Relaxed structures: I4/mcm TlInTe2(100) on I4/mcm KInTe2(100)

1 cell of TlInTe2(100) on 1 of KInTe2(100), with [001] along [001]; the film is strained by +1.5% and +1.0% in the plane and −0.6% along its normal. The learned potential PET-MAD placed the film on the substrate, for up to three pairs of terminations. DFT then relaxed up to 6 Å on each side of the interface, with the rest of the substrate held and the rest of the film rigid, and the same atoms of each slab alone.

The interface (24 In, 12 K, 48 Te and 12 Tl atoms), relaxed in r2SCAN+rVV10:
96
Lattice="7.3357 0 0 0 8.6211 0 0 0 64" pbc="T T F"
Te 7.334 1.601 6.864
Te 3.667 7.028 6.87
In 1.832 0.004 8.302
In 5.503 0.004 8.302
K 1.837 4.316 8.581
K 5.497 4.314 8.582
Te 3.667 1.516 9.844
Te 7.334 7.109 9.845
Te -0.001 2.77 11.235
Te 3.67 5.85 11.236
K 1.834 0 12.737
K 5.502 0 12.737
In 1.834 4.311 12.737
In 5.502 4.311 12.737
Te 3.668 2.788 14.26
Te 0 5.833 14.26
Te 0 1.523 15.525
Te 3.668 7.098 15.525
In 1.834 0 17.048
In 5.502 0 17.048
K 1.834 4.311 17.048
K 5.502 4.311 17.048
Te 3.668 1.523 18.571
Te 0 7.098 18.571
Te 0 2.788 19.836
Te 3.668 5.833 19.836
K 1.834 0 21.358
K 5.502 0 21.358
In 1.834 4.311 21.358
In 5.502 4.311 21.358
Te 3.668 2.788 22.881
Te 0 5.833 22.881
Te 0 1.523 24.146
Te 3.668 7.098 24.146
In 1.834 0 25.669
In 5.502 0 25.669
K 1.834 4.311 25.669
K 5.502 4.311 25.669
Te 3.668 1.522 27.193
Te 0 7.099 27.193
Te 7.334 2.79 28.46
Te 3.667 5.829 28.46
K 1.834 0.001 29.979
K 5.5 -0.001 29.979
In 1.832 4.309 29.99
In 5.501 4.311 29.991
Te 3.667 2.804 31.532
Te -0.001 5.816 31.532
Te 7.333 1.547 32.756
Te 3.665 7.068 32.754
Tl 1.861 4.306 34.245
Tl 5.528 4.31 34.246
In 1.832 8.618 34.259
In 5.499 8.618 34.259
Te 3.666 1.554 35.764
Te 7.333 7.062 35.762
Te 7.333 2.767 36.929
Te 3.667 5.848 36.928
In 1.833 4.308 38.442
In 5.498 4.306 38.445
Tl 1.831 8.62 38.443
Tl 5.5 8.617 38.444
Te 3.664 2.788 39.975
Te 7.335 5.822 39.976
Te 7.335 1.516 41.156
Te 3.665 7.104 41.152
Tl 1.832 4.307 42.686
Tl 5.498 4.309 42.685
In 1.83 8.617 42.687
In 5.501 8.619 42.684
Te 3.667 1.511 44.218
Te 7.332 7.099 44.217
Te 7.332 2.794 45.394
Te 3.667 5.826 45.398
In 1.833 4.308 46.925
In 5.498 4.306 46.929
Tl 1.831 8.62 46.926
Tl 5.5 8.617 46.928
Te 3.664 2.788 48.459
Te 7.335 5.822 48.459
Te 7.335 1.516 49.639
Te 3.665 7.104 49.635
Tl 1.832 4.307 51.169
Tl 5.498 4.309 51.168
In 1.83 8.617 51.171
In 5.501 8.619 51.167
Te 3.666 1.521 52.698
Te 7.331 7.092 52.698
Te 7.329 2.783 53.999
Te 3.661 5.837 54.001
Tl 1.82 8.62 55.307
Tl 5.491 8.615 55.309
In 1.824 4.315 55.559
In 5.495 4.311 55.56
Te 3.657 2.749 56.992
Te 7.328 5.878 56.999

The strained slab of I4/mcm TlInTe2(100) alone (12 In, 24 Te and 12 Tl atoms), relaxed in r2SCAN+rVV10:
48
Lattice="7.3357 0 0 0 8.6211 0 0 0 38.4" pbc="T T F"
Te 7.294 1.548 7.063
Te 3.626 7.064 7.064
In 1.815 0.029 8.507
In 5.483 8.583 8.507
Tl 5.628 4.154 8.756
Tl 1.96 4.454 8.758
Te 3.669 1.523 10.097
Te 0.001 7.087 10.095
Te 7.328 2.758 11.333
Te 3.662 5.855 11.334
In 1.829 4.306 12.844
In 5.494 4.304 12.847
Tl 1.827 8.618 12.845
Tl 5.497 8.616 12.846
Te 3.66 2.787 14.377
Te 7.331 5.82 14.378
Te 7.331 1.514 15.558
Te 3.661 7.103 15.554
Tl 1.829 4.305 17.088
Tl 5.495 4.307 17.087
In 1.827 8.615 17.089
In 5.497 8.617 17.086
Te 3.663 1.509 18.619
Te 7.328 7.097 18.619
Te 7.329 2.792 19.796
Te 3.663 5.825 19.799
In 1.829 4.306 21.327
In 5.494 4.304 21.331
Tl 1.827 8.618 21.328
Tl 5.497 8.616 21.33
Te 3.66 2.787 22.861
Te 7.331 5.82 22.861
Te 7.331 1.514 24.041
Te 3.661 7.103 24.037
Tl 1.829 4.305 25.571
Tl 5.495 4.307 25.57
In 1.827 8.615 25.573
In 5.497 8.617 25.569
Te 3.663 1.519 27.1
Te 7.327 7.09 27.1
Te 7.325 2.781 28.401
Te 3.658 5.835 28.402
Tl 1.817 8.618 29.709
Tl 5.487 8.613 29.711
In 1.82 4.313 29.96
In 5.491 4.31 29.962
Te 3.653 2.747 31.394
Te 7.324 5.876 31.401
